Relaxed surfaces of GeNF (P-3m1)

Miller indices refer to the conventional cell with roughly a = 3.2 Å, c = 8.2 Å. A slab's termination, or an adsorbate's site, needn't be the most stable one. Unless it was free, the lattice is the bulk crystal's, which may come from another functional.

A (0001) slab (4 F, 4 Ge and 4 N atoms), relaxed in r2SCAN+rVV10:
12
Lattice="3.0782 0 0 -1.5391 2.6658 0 0 0 30.884" pbc="T T F"
F 1.539 0.889 7.101
Ge 1.539 0.889 8.811
N 0 1.777 9.334
N 1.539 0.889 12.066
Ge 0 1.777 12.588
F 0 1.777 14.299
F 1.539 0.889 16.585
Ge 1.539 0.889 18.296
N 0 1.777 18.818
N 1.539 0.889 21.55
Ge 0 1.777 22.073
F 0 1.777 23.783

A (0001) slab (4 F, 4 Ge and 4 N atoms), relaxed in r2SCAN+rVV10:
12
Lattice="3.0782 0 0 -1.5391 2.6658 0 0 0 30.7245" pbc="T T F"
N 1.539 0.889 7.235
Ge 0 1.777 7.765
F 0 1.777 9.476
F 1.539 0.889 11.766
Ge 1.539 0.889 13.477
N 0 1.777 13.999
N 1.539 0.889 16.726
Ge 0 1.777 17.248
F 0 1.777 18.958
F 1.539 0.889 21.248
Ge 1.539 0.889 22.959
N 0 1.777 23.49

A (0001) slab (6 F, 6 Ge and 6 N atoms), relaxed in r2SCAN+rVV10 with the first 6 atoms held:
18
Lattice="3.0782 0 0 -1.5391 2.6658 0 0 0 40.6386" pbc="T T F"
F 1.539 0.889 16.705
Ge 1.539 0.889 18.43
N 0 1.777 18.977
N 1.539 0.889 21.662
Ge 0 1.777 22.209
F 0 1.777 23.934
F 1.539 0.889 7.223
Ge 1.539 0.889 8.934
N 0 1.777 9.457
N 1.539 0.889 12.192
Ge 0 1.777 12.714
F 0 1.777 14.425
F 1.539 0.889 26.214
Ge 1.539 0.889 27.924
N 0 1.777 28.447
N 1.539 0.889 31.182
Ge 0 1.777 31.705
F 0 1.777 33.416
